Relaxed structures from a DFT study of N on O's site in amorphous In-Ga-Zn oxide (In:Ga:Zn = 2:2:1)

They can include metastable forms and reference structures, such as a clean host or a free molecule. Learned potentials proposed many of the starting structures, and made any amorphous part.

A periodic cell (Ga28In28NO97Zn14, charge +1), relaxed in r2SCAN:
168
Lattice="13.0333 0 0 0 13.0333 0 0 0 13.0333" pbc="T T T"
O 0.625 0.25 0.171
O 11.264 2.482 0.156
O 1.689 6.382 0.227
O 8.103 11.365 0.269
Ga 4.497 0.124 0.415
O 10.456 5.557 0.387
O 5.354 9.671 0.397
In 11.774 12.367 0.431
O 2.476 3.416 0.5
In 6.95 2.625 0.637
Zn 3.336 10.236 0.714
O 6.304 0.66 0.847
Zn 12.499 9.4 0.946
Ga 6.71 10.658 1.197
In 8.553 5.942 1.372
Ga 2.993 6.546 1.524
O 3.409 1.134 1.589
O 12.015 7.631 1.595
O 3.399 8.307 1.831
In 5.543 8.111 1.852
O 10.857 0.348 2.017
Ga 11.463 2.143 1.964
Ga 3.498 3.085 1.967
O 7.575 4.11 1.971
O 12.803 10.913 1.958
O 5.398 11.685 2.022
In 1.559 0.365 2.13
O 4.008 5.146 2.143
O 0.283 2.133 2.154
O 7.417 9.239 2.18
O 2.615 11.285 2.367
O 5.324 2.861 2.467
O 6.578 6.485 2.548
Ga 5.815 4.783 2.724
O 12.605 4.859 2.724
Ga 0.073 6.618 2.816
In 6.592 0.193 2.895
O 10.325 3.216 2.905
O 9.699 6.281 3.036
O 8.31 1.277 3.061
O 1.878 6.574 3.079
Ga 1.008 10.88 3.304
O 8.151 11.721 3.275
Ga 9.556 12.946 3.273
Ga 10.887 4.893 3.353
Zn 10.668 7.903 3.39
Zn 8.46 3.11 3.453
O 2.731 3.168 3.691
Ga 8.245 9.914 3.712
Zn 2.872 8.377 3.813
O 4.861 9.242 3.756
O 10.061 9.627 3.779
In 4.218 11.284 3.791
Zn 0.558 3.376 3.869
O 0.823 12.613 3.938
O 12.305 7.378 4.321
O 5.21 0.086 4.378
Zn 4.599 2.52 4.407
O 5.271 4.568 4.52
In 2.979 5.168 4.526
O 1.666 9.729 4.548
O 10.554 12.618 4.787
Zn 12.447 0.309 4.979
O 12.466 2.238 4.977
In 5.752 8.005 5.147
Zn 10.977 10.632 5.132
O 8.015 3.818 5.165
O 10.884 4.949 5.207
O 3.604 7.109 5.16
O 0.86 4.835 5.329
O 7.413 9.383 5.261
O 3.397 11.357 5.744
Ga 6.544 4.715 5.86
In 12.389 6.227 6.031
Ga 9.519 4.212 6.133
O 6.808 6.523 6.055
O 5.127 2.202 6.176
O 12.585 10.268 6.206
In 5.771 0.258 6.439
Ga 1.496 10.462 6.36
O 3.165 4.544 6.544
O 7.805 0.685 6.701
Ga 12.006 2.391 6.736
O 9.788 10.865 6.844
N 4.164 11.908 6.875
In 9.781 12.974 6.868
O 11.835 0.518 7.005
O 5.142 8.352 7.123
O 10.264 2.874 7.204
Ga 1.418 4.546 7.179
In 2.989 7.432 7.171
O 10.048 8.218 7.175
In 8.253 9.365 7.183
O 1.33 12.003 7.428
O 8.808 5.156 7.52
O 1.069 6.446 7.506
O 2.5 9.397 7.515
O 5.951 4.556 7.637
In 4.08 3.108 7.715
O 0.129 3.299 7.81
In 11.384 9.741 7.837
O 11.472 5.969 7.914
In 4.672 10.149 7.974
Ga 2.851 12.841 7.989
O 2.655 1.611 8.087
In 6.128 6.716 8.147
Ga 9.652 6.697 8.167
O 6.845 10.459 8.295
Zn 12.835 12.623 8.457
Ga 7.679 1.14 8.553
O 5.92 0.591 8.691
O 7.933 7.665 8.69
O 4.077 6.619 8.787
O 9.3 0.398 8.914
O 2.171 4.251 8.986
In 9.682 3.885 9.057
O 7.835 2.861 9.257
O 11.645 11.292 9.284
Ga 6.421 3.995 9.374
In 12.774 6.654 9.405
O 12.176 8.612 9.373
In 1.202 2.432 9.506
O 4.852 3.144 9.655
O 3.454 12.338 9.738
Ga 2.96 5.671 9.826
O 0.351 0.632 9.949
O 9.68 5.885 9.914
O 4.583 9.693 9.989
Ga 7.239 10.438 10.087
Zn 10.124 12.213 10.111
Ga 5.139 12.977 10.247
O 6.436 5.64 10.272
O 1.641 6.888 10.357
O 9.074 10.581 10.352
Zn 2.913 10.347 10.574
O 10.559 3.03 10.69
In 12.42 10.037 10.844
In 8.327 7.099 10.899
O 1.188 10.957 10.908
O 6.52 11.938 10.938
O 7.138 8.889 11.212
O 2.25 1.886 11.317
O 3.387 4.93 11.439
O 12.152 6.168 11.377
In 1.813 12.873 11.36
In 4.044 2.872 11.553
In 5.06 8.589 11.663
O 4.936 0.991 11.763
O 0.425 3.766 11.798
O 10.559 13.021 11.838
Ga 10.077 1.731 11.932
Ga 1.587 7.769 11.976
In 11.448 4.332 12.063
Ga 5.905 5.545 12.135
O 2.934 8.988 12.137
O 9.81 8.026 12.276
O 12.976 8.515 12.298
In 9.258 9.982 12.323
Zn 7.496 12.962 12.312
O 8.294 1.702 12.355
Ga 1.826 4.747 12.427
O 5.654 3.796 12.587
O 7.609 6.102 12.614
O 11.297 10.502 12.662
O 3.378 11.917 12.671
Ga 11.37 7.115 12.793
O 4.921 6.9 12.881
Zn 0.821 2.246 13.002

A periodic cell (Ga28In28NO97Zn14, charge +1), relaxed in HSE06:
168
Lattice="13.0333 0 0 0 13.0333 0 0 0 13.0333" pbc="T T T"
Zn 0.8 2.279 0.015
O 0.62 0.271 0.172
O 11.219 2.503 0.167
O 1.71 6.391 0.221
O 8.104 11.318 0.268
Ga 4.481 0.134 0.402
O 10.454 5.571 0.367
O 5.375 9.632 0.413
In 11.78 12.374 0.42
O 2.49 3.417 0.499
In 6.917 2.609 0.6
Zn 3.378 10.234 0.751
O 6.281 0.655 0.861
Zn 12.5 9.401 0.931
Ga 6.726 10.615 1.216
In 8.55 5.88 1.347
O 3.387 1.122 1.585
Ga 2.962 6.545 1.555
O 12.012 7.633 1.581
O 7.572 4.054 1.944
In 5.553 8.075 1.857
O 3.436 8.278 1.857
O 12.84 10.915 1.935
O 10.86 0.336 2.009
Ga 11.445 2.137 1.959
Ga 3.479 3.081 1.972
O 5.419 11.649 2.024
In 1.546 0.369 2.125
O 0.266 2.129 2.147
O 3.984 5.161 2.171
O 7.398 9.208 2.226
O 6.595 6.429 2.445
O 2.647 11.28 2.385
O 5.294 2.873 2.459
Ga 5.801 4.767 2.7
O 12.594 4.864 2.732
Ga 0.046 6.623 2.818
In 6.618 0.142 2.888
O 10.327 3.2 2.925
O 9.688 6.246 3.008
O 8.312 1.237 3.11
O 1.848 6.597 3.091
O 8.182 11.687 3.237
Ga 1.028 10.888 3.293
Ga 9.571 12.922 3.273
Zn 8.451 3.082 3.446
Ga 10.88 4.879 3.363
Zn 10.636 7.87 3.393
O 2.719 3.191 3.691
Ga 8.239 9.898 3.738
Zn 2.869 8.377 3.836
O 4.854 9.226 3.78
O 10.044 9.589 3.816
In 4.243 11.265 3.805
Zn 0.549 3.385 3.875
O 0.819 12.62 3.913
O 12.28 7.367 4.324
Zn 4.592 2.588 4.419
O 5.292 13.015 4.396
O 5.292 4.58 4.509
In 2.965 5.185 4.531
O 1.653 9.74 4.55
O 10.562 12.592 4.784
Zn 12.441 0.317 4.966
O 12.464 2.241 4.98
O 8.029 3.844 5.152
O 10.887 4.957 5.211
O 3.584 7.104 5.191
In 5.73 8.063 5.207
Zn 10.967 10.605 5.153
O 0.862 4.854 5.328
O 7.405 9.41 5.298
Ga 6.568 4.755 5.84
O 3.42 11.351 5.758
In 12.397 6.225 6.027
Ga 9.525 4.221 6.133
O 6.783 6.558 6.053
O 5.108 2.147 6.156
O 12.58 10.252 6.23
In 5.777 0.224 6.441
Ga 1.488 10.456 6.363
O 3.155 4.481 6.512
O 7.807 0.66 6.699
Ga 11.998 2.392 6.735
O 9.788 10.869 6.864
N 4.169 11.881 6.88
In 9.778 12.959 6.864
O 11.815 0.526 6.995
O 10.276 2.909 7.22
Ga 1.424 4.545 7.17
In 2.972 7.444 7.188
O 10.024 8.257 7.227
O 5.123 8.362 7.167
In 8.243 9.388 7.216
O 1.335 12.006 7.414
O 8.812 5.169 7.508
O 1.08 6.438 7.504
O 2.496 9.397 7.508
O 5.955 4.557 7.603
In 4.093 3.083 7.681
O 0.141 3.291 7.786
O 11.482 6.027 7.901
In 11.384 9.749 7.858
In 4.646 10.149 8.023
Ga 2.861 12.825 7.981
O 2.672 1.596 8.059
In 6.116 6.712 8.15
Ga 9.643 6.707 8.161
O 6.829 10.455 8.316
Zn 12.832 12.621 8.434
Ga 7.69 1.139 8.537
O 5.937 0.592 8.691
O 7.91 7.658 8.69
O 4.062 6.596 8.768
O 9.308 0.402 8.897
O 2.16 4.25 8.971
In 9.66 3.898 9.06
O 7.829 2.865 9.227
Ga 6.411 3.99 9.336
O 11.657 11.293 9.297
In 1.231 2.417 9.445
In 12.773 6.681 9.403
O 12.22 8.641 9.373
O 4.845 3.139 9.619
O 3.461 12.374 9.743
Ga 2.94 5.666 9.814
O 0.349 0.654 9.912
O 9.669 5.892 9.893
O 4.608 9.735 10.038
Ga 7.214 10.449 10.107
Zn 10.136 12.23 10.109
O 6.431 5.622 10.238
Ga 5.146 13.008 10.248
O 1.637 6.887 10.36
O 9.049 10.62 10.357
O 10.514 3.057 10.708
In 12.475 10.054 10.84
Zn 3.007 10.481 10.762
In 8.34 7.113 10.888
O 1.209 11.001 10.965
O 6.503 11.954 10.951
O 7.146 8.884 11.206
O 2.234 1.922 11.285
In 1.77 12.931 11.347
O 3.361 4.917 11.419
O 12.128 6.173 11.35
In 4.035 2.887 11.516
In 5.079 8.581 11.668
O 10.571 0.01 11.84
O 4.915 1.015 11.766
Ga 10.057 1.743 11.941
O 0.399 3.794 11.878
Ga 1.607 7.778 11.971
In 11.434 4.343 12.059
Ga 5.942 5.536 12.102
O 9.826 8.047 12.241
O 2.955 8.985 12.171
O 12.995 8.52 12.285
In 9.29 9.995 12.294
Zn 7.496 12.931 12.341
O 8.278 1.678 12.363
Ga 1.83 4.75 12.438
O 5.65 3.794 12.555
O 7.652 6.061 12.568
O 11.318 10.521 12.64
O 3.391 11.905 12.648
O 4.962 6.887 12.832
Ga 11.367 7.121 12.773

A periodic cell (Ga28In28NO97Zn14, net moment 1 μB), relaxed in r2SCAN:
168
Lattice="13.0333 0 0 0 13.0333 0 0 0 13.0333" pbc="T T T"
O 0.552 0.292 0.123
Zn 0.63 2.286 0.076
O 11.318 2.496 0.133
O 1.762 6.341 0.242
In 7.13 2.654 0.339
O 8.126 11.338 0.292
Ga 4.544 0.112 0.427
O 10.481 5.515 0.454
O 5.425 9.763 0.522
In 11.717 12.293 0.474
O 2.172 3.427 0.691
Zn 3.41 10.296 0.723
O 6.41 0.781 0.824
Zn 12.817 9.363 1.162
In 8.545 5.86 1.386
Ga 6.791 10.803 1.439
O 3.344 1.102 1.554
Ga 3.066 6.302 1.561
O 11.908 7.674 1.651
O 4.169 4.841 1.81
In 5.676 8.057 1.813
O 10.604 0.363 1.945
O 7.521 3.955 1.915
O 3.626 7.987 1.884
O 12.836 11.118 1.866
Ga 11.357 2.092 1.964
Ga 3.413 3.002 1.996
O 5.331 11.899 1.968
In 1.453 0.212 2.066
O 0.158 2.032 2.219
O 7.445 9.205 2.226
O 2.605 11.261 2.265
O 6.631 6.345 2.453
O 5.258 2.623 2.748
Ga 5.824 4.652 2.683
O 12.661 5.049 2.807
In 6.251 0.598 2.932
O 10.298 3.281 2.855
Ga 0.202 6.905 2.934
O 1.027 8.843 2.868
O 1.974 6.28 3.082
O 9.653 6.278 3.057
O 8 11.637 3.129
Ga 10.931 4.962 3.323
Ga 1.067 10.689 3.299
Ga 9.378 12.882 3.269
O 8.151 1.22 3.419
Zn 8.466 3.071 3.444
Zn 10.654 7.904 3.358
O 2.654 3.249 3.728
Zn 2.812 8.38 3.693
O 4.885 9.306 3.726
Zn 0.506 3.462 3.813
O 10.052 9.621 3.845
Ga 8.242 9.896 3.767
In 4.122 11.247 3.761
O 0.794 12.489 3.926
O 12.236 7.409 4.438
O 5.191 4.688 4.484
O 5.158 12.87 4.529
Zn 4.399 2.694 4.56
In 2.878 5.239 4.673
O 10.502 12.594 4.736
O 2.336 10.366 4.807
Zn 12.437 0.334 4.863
O 12.484 2.258 4.953
O 7.966 3.906 5.109
Zn 11.014 10.643 5.139
O 10.869 4.931 5.194
O 3.478 7.245 5.224
In 5.654 8.122 5.199
O 7.396 9.42 5.323
O 0.813 4.855 5.455
Ga 6.514 4.823 5.797
O 6.745 6.621 6.043
Ga 9.482 4.219 6.092
In 12.322 6.219 6.089
O 5.106 2.202 6.197
O 12.655 10.208 6.198
In 5.878 0.306 6.477
Ga 1.464 10.548 6.467
O 3.143 4.556 6.623
Ga 12.034 2.408 6.708
O 7.876 0.745 6.754
O 9.852 10.87 6.867
In 9.827 12.989 6.852
O 11.866 0.525 6.954
O 10.268 2.876 7.148
O 10.115 8.216 7.199
O 5.1 8.404 7.191
In 8.306 9.368 7.202
N 4.351 12.08 7.197
Ga 1.384 4.593 7.278
In 2.942 7.533 7.263
O 1.391 12.142 7.397
O 8.833 5.185 7.499
O 5.973 4.597 7.583
O 1.055 6.517 7.583
O 2.526 9.526 7.604
In 4.098 3.134 7.749
O 0.094 3.313 7.858
In 11.438 9.742 7.874
O 11.488 5.924 8.006
In 4.687 10.197 8.062
Ga 2.88 12.955 8.077
O 2.643 1.712 8.185
Ga 9.671 6.71 8.191
In 6.123 6.759 8.161
O 6.885 10.459 8.307
Zn 12.854 12.697 8.456
Ga 7.786 1.174 8.618
O 7.963 7.683 8.678
O 6.019 0.684 8.771
O 4.074 6.638 8.818
O 9.399 0.402 8.929
In 9.805 3.923 8.998
O 2.111 4.341 9.066
O 7.939 2.922 9.246
Ga 6.519 4.041 9.293
O 11.747 11.298 9.271
O 12.186 8.627 9.442
In 12.808 6.684 9.487
In 1.136 2.546 9.629
O 4.934 3.231 9.628
O 3.492 12.42 9.8
Ga 2.976 5.717 9.907
O 9.707 5.883 9.927
O 0.349 0.696 9.954
O 4.647 9.787 10.076
Ga 7.3 10.444 10.089
Zn 10.197 12.161 10.103
O 6.494 5.683 10.2
O 9.131 10.556 10.343
Ga 5.21 12.987 10.274
O 1.687 6.959 10.429
O 10.681 3.055 10.629
Zn 3.013 10.487 10.761
In 8.362 7.077 10.927
In 12.486 10.043 10.926
O 1.23 11.016 10.897
O 6.583 11.934 10.945
O 7.22 8.896 11.233
O 2.292 1.937 11.347
In 1.777 12.949 11.388
In 4.101 2.851 11.469
O 3.384 4.884 11.493
O 12.163 6.254 11.473
O 0.406 3.763 11.683
In 5.157 8.71 11.749
O 5.012 1.003 11.783
Ga 10.235 1.709 11.822
O 10.681 13.006 11.788
In 11.444 4.391 12.046
Ga 5.972 5.536 12.064
Ga 1.675 7.79 12.082
O 8.426 1.639 12.163
O 3.022 9.025 12.237
In 9.254 9.941 12.339
Zn 7.583 12.911 12.341
O 9.766 7.97 12.355
O 0.067 8.582 12.421
O 5.707 3.778 12.466
Ga 1.799 4.687 12.45
O 7.73 5.864 12.544
O 11.264 10.468 12.614
O 3.415 11.941 12.601
O 5.107 6.941 12.789
Ga 11.353 7.144 12.926

A periodic cell (Ga28In28NO97Zn14, net moment 1 μB), relaxed in HSE06:
168
Lattice="13.0333 0 0 0 13.0333 0 0 0 13.0333" pbc="T T T"
O 0.555 0.31 0.132
Zn 0.584 2.311 0.126
O 11.295 2.518 0.152
O 1.788 6.324 0.227
In 7.094 2.626 0.319
O 8.114 11.294 0.302
Ga 4.536 0.132 0.425
O 10.484 5.526 0.421
O 5.429 9.737 0.528
In 11.733 12.295 0.474
O 2.152 3.427 0.712
Zn 3.44 10.322 0.729
O 6.383 0.768 0.83
Zn 12.857 9.343 1.169
In 8.559 5.8 1.363
Ga 6.784 10.775 1.461
O 3.33 1.099 1.558
Ga 3.055 6.257 1.573
O 11.924 7.662 1.641
O 4.175 4.806 1.787
In 5.702 7.995 1.755
O 12.851 11.11 1.847
O 10.608 0.349 1.949
O 7.52 3.908 1.891
O 3.682 7.903 1.916
Ga 11.336 2.086 1.973
Ga 3.401 2.993 2.003
O 5.335 11.882 1.978
In 1.448 0.214 2.064
O 0.134 2.023 2.229
O 7.397 9.184 2.274
O 2.615 11.275 2.271
O 6.653 6.294 2.386
Ga 5.826 4.624 2.661
O 5.251 2.598 2.752
O 12.648 5.04 2.821
In 6.24 0.581 2.934
O 10.291 3.27 2.879
Ga 0.197 6.888 2.935
O 1.051 8.847 2.869
O 9.657 6.258 3.023
O 1.962 6.259 3.083
O 8.019 11.609 3.124
Ga 10.923 4.95 3.34
Zn 10.655 7.884 3.346
Ga 1.079 10.697 3.292
Ga 9.376 12.864 3.269
O 8.138 1.192 3.409
Zn 8.453 3.044 3.448
O 2.654 3.264 3.732
Zn 2.835 8.374 3.686
Zn 0.501 3.459 3.824
O 4.822 9.314 3.769
Ga 8.233 9.88 3.785
In 4.112 11.252 3.773
O 10.034 9.586 3.868
O 0.77 12.499 3.898
O 12.24 7.401 4.434
O 5.205 4.682 4.462
O 5.178 12.843 4.537
Zn 4.403 2.713 4.561
In 2.86 5.244 4.687
O 10.493 12.584 4.74
O 2.312 10.41 4.812
Zn 12.423 0.345 4.858
O 12.479 2.264 4.973
O 7.98 3.92 5.107
O 10.862 4.955 5.203
O 3.457 7.229 5.243
In 5.636 8.161 5.217
Zn 10.991 10.627 5.154
O 7.385 9.434 5.347
O 0.81 4.867 5.466
Ga 6.524 4.849 5.769
O 6.717 6.644 6.018
Ga 9.487 4.231 6.101
In 12.332 6.222 6.085
O 5.101 2.175 6.19
O 12.644 10.213 6.221
In 5.877 0.295 6.478
Ga 1.452 10.556 6.472
O 3.129 4.504 6.605
Ga 12.028 2.409 6.725
O 7.872 0.723 6.751
O 9.844 10.874 6.881
In 9.82 12.974 6.856
O 11.843 0.533 6.962
O 10.28 2.915 7.174
O 10.097 8.257 7.243
O 5.091 8.414 7.202
In 8.293 9.38 7.218
N 4.365 12.073 7.221
Ga 1.385 4.593 7.283
In 2.935 7.546 7.267
O 1.397 12.143 7.409
O 5.981 4.613 7.55
O 8.84 5.2 7.499
O 1.073 6.515 7.586
O 2.53 9.531 7.586
In 4.103 3.112 7.723
O 0.105 3.307 7.857
In 11.435 9.76 7.892
O 11.503 5.988 7.993
In 6.117 6.763 8.142
In 4.682 10.192 8.085
Ga 2.884 12.947 8.092
O 2.655 1.704 8.176
Ga 9.67 6.724 8.184
O 6.879 10.451 8.327
Zn 12.854 12.704 8.457
Ga 7.788 1.173 8.606
O 7.943 7.681 8.663
O 6.032 0.673 8.777
O 4.069 6.624 8.793
O 9.392 0.397 8.918
In 9.777 3.937 9.012
O 2.102 4.346 9.065
O 7.929 2.925 9.22
Ga 6.517 4.052 9.252
O 11.749 11.305 9.283
O 12.234 8.661 9.437
In 12.82 6.717 9.479
In 1.164 2.543 9.606
O 4.939 3.235 9.585
O 3.495 12.44 9.814
O 0.363 0.716 9.946
Ga 2.972 5.72 9.896
O 9.701 5.901 9.909
O 4.62 9.787 10.086
Ga 7.3 10.454 10.103
Zn 10.213 12.188 10.117
O 6.501 5.676 10.172
Ga 5.214 12.998 10.279
O 1.696 6.964 10.43
O 9.12 10.594 10.366
O 10.628 3.083 10.658
Zn 3.025 10.535 10.825
In 8.374 7.098 10.916
In 12.517 10.056 10.928
O 1.232 11.056 10.936
O 6.564 11.93 10.96
O 7.215 8.893 11.212
O 2.317 1.96 11.319
In 4.122 2.863 11.421
O 12.157 6.261 11.446
In 1.766 12.991 11.393
O 3.378 4.871 11.473
O 0.396 3.758 11.711
In 5.161 8.721 11.741
O 10.698 0.002 11.804
O 5.014 1.023 11.782
Ga 10.219 1.726 11.851
In 11.452 4.402 12.035
Ga 6.012 5.537 12.032
Ga 1.692 7.785 12.087
O 8.415 1.614 12.189
O 9.789 7.996 12.321
O 3.03 9.027 12.263
In 9.285 9.959 12.333
O 5.727 3.782 12.423
Ga 1.81 4.663 12.445
O 0.086 8.582 12.416
Zn 7.576 12.881 12.365
O 7.758 5.878 12.521
O 11.28 10.494 12.587
O 3.421 11.959 12.6
O 5.149 6.945 12.744
Ga 11.358 7.15 12.907

A periodic cell (Ga28In28NO97Zn14, charge -1), relaxed in r2SCAN:
168
Lattice="13.0333 0 0 0 13.0333 0 0 0 13.0333" pbc="T T T"
O 0.593 0.304 0.135
Zn 0.759 2.291 0.119
O 11.183 2.514 0.148
In 7.199 2.679 0.296
O 1.838 6.395 0.311
O 8.141 11.328 0.271
Ga 4.563 0.076 0.397
O 10.498 5.546 0.443
O 2.499 3.329 0.5
O 5.46 9.692 0.493
In 11.755 12.309 0.473
O 6.465 0.832 0.754
Zn 3.582 10.385 0.969
Zn 12.881 9.346 1.145
In 8.604 5.812 1.39
Ga 6.777 10.776 1.384
O 3.402 1.081 1.549
Ga 3.136 6.361 1.649
O 11.923 7.685 1.637
In 5.819 7.92 1.648
O 4.218 4.881 1.839
O 12.902 11.109 1.836
O 5.359 11.912 1.778
O 7.601 3.93 1.89
O 10.678 0.355 1.98
Ga 11.394 2.11 1.954
Ga 3.527 2.989 1.995
In 1.546 0.187 2.082
O 0.217 2.095 2.146
O 3.831 7.966 2.083
O 7.396 9.209 2.257
O 6.727 6.283 2.461
O 2.704 11.319 2.505
O 5.332 2.653 2.697
Ga 5.869 4.612 2.703
In 6.29 0.515 2.836
O 12.696 5.065 2.791
O 1.11 8.817 2.775
O 10.341 3.28 2.886
Ga 0.263 6.924 2.926
O 2.008 6.239 3.11
O 9.7 6.278 3.065
O 7.992 11.648 3.123
Ga 10.975 4.966 3.332
Zn 10.69 7.917 3.331
Ga 1.065 10.684 3.297
Ga 9.394 12.877 3.259
O 8.17 1.21 3.374
Zn 8.493 3.054 3.447
O 2.712 3.193 3.709
Zn 0.548 3.475 3.809
Zn 2.875 8.495 3.774
O 10.025 9.613 3.843
Ga 8.215 9.906 3.775
O 0.78 12.521 3.919
O 4.663 9.576 4.047
O 5.022 0.18 4.412
O 12.28 7.439 4.421
Zn 4.449 2.453 4.516
O 5.2 4.664 4.487
In 3.859 11.426 4.522
In 2.974 5.193 4.671
O 10.479 12.567 4.746
Zn 12.402 0.319 4.847
O 12.468 2.254 4.896
O 2.033 10.267 4.915
O 7.971 3.954 5.08
O 10.906 4.94 5.203
In 5.58 8.2 5.233
Zn 10.927 10.607 5.199
O 3.473 7.225 5.257
O 7.365 9.437 5.322
O 0.84 4.857 5.429
Ga 6.498 4.839 5.804
O 6.669 6.655 6.04
Ga 9.482 4.256 6.07
In 12.356 6.244 6.074
O 5.183 2.24 6.222
O 12.496 10.158 6.311
In 5.795 0.27 6.491
Ga 11.995 2.415 6.646
O 3.145 4.543 6.647
Ga 1.282 10.462 6.599
O 7.819 0.719 6.74
N 4.199 11.925 6.744
In 9.776 13.002 6.843
O 11.819 0.536 6.928
O 9.748 10.889 6.9
O 10.243 2.895 7.124
O 10.017 8.239 7.196
In 8.201 9.383 7.225
Ga 1.381 4.594 7.251
In 2.932 7.544 7.278
O 5.057 8.453 7.252
O 1.31 12.113 7.415
O 8.815 5.199 7.477
O 5.967 4.618 7.599
O 1.042 6.508 7.586
In 4.117 3.108 7.739
O 2.414 9.489 7.691
O 0.093 3.287 7.779
Ga 2.926 12.855 7.877
O 2.662 1.629 8.032
O 11.469 5.979 7.978
In 11.277 9.745 7.967
In 4.59 10.296 8.054
Ga 9.636 6.719 8.178
In 6.076 6.776 8.161
O 6.813 10.509 8.319
Zn 12.793 12.689 8.44
Ga 7.743 1.19 8.592
O 5.978 0.709 8.745
O 7.91 7.691 8.692
O 4.04 6.613 8.82
O 9.367 0.439 8.924
In 9.767 3.926 8.993
O 2.031 4.327 9.073
O 7.897 2.938 9.227
Ga 6.459 4.039 9.316
O 11.698 11.308 9.308
In 1.184 2.431 9.442
In 12.795 6.694 9.48
O 12.111 8.62 9.482
O 3.514 12.368 9.649
O 4.864 3.242 9.661
O 0.24 0.704 9.943
Ga 2.934 5.692 9.893
O 9.669 5.888 9.905
O 4.616 9.812 10.077
Ga 7.232 10.454 10.099
Zn 10.15 12.194 10.109
O 6.474 5.685 10.211
Ga 5.165 13.006 10.235
O 9.08 10.577 10.313
O 1.675 6.959 10.45
O 10.702 3.075 10.607
In 8.344 7.092 10.92
In 12.496 10.048 10.929
Zn 3.068 10.566 10.947
O 1.234 11.015 10.887
O 6.535 11.959 10.944
O 2.259 1.915 11.196
O 7.187 8.898 11.231
In 1.71 12.958 11.337
O 12.139 6.233 11.438
O 3.398 4.931 11.483
In 4.032 2.865 11.556
In 5.106 8.691 11.711
O 4.919 0.983 11.763
Ga 10.224 1.714 11.783
O 10.686 13.011 11.794
O 0.425 3.808 11.947
O 8.404 1.641 12.038
In 11.459 4.374 12.079
Ga 5.973 5.519 12.056
Ga 1.708 7.811 12.096
O 9.788 7.992 12.306
O 3.035 9.038 12.348
In 9.28 9.961 12.3
Zn 7.57 12.914 12.327
O 5.727 3.765 12.445
O 0.063 8.553 12.402
Ga 1.865 4.748 12.526
O 7.716 5.914 12.566
O 11.283 10.485 12.615
O 3.367 11.897 12.617
O 5.107 6.93 12.785
Ga 11.376 7.165 12.893
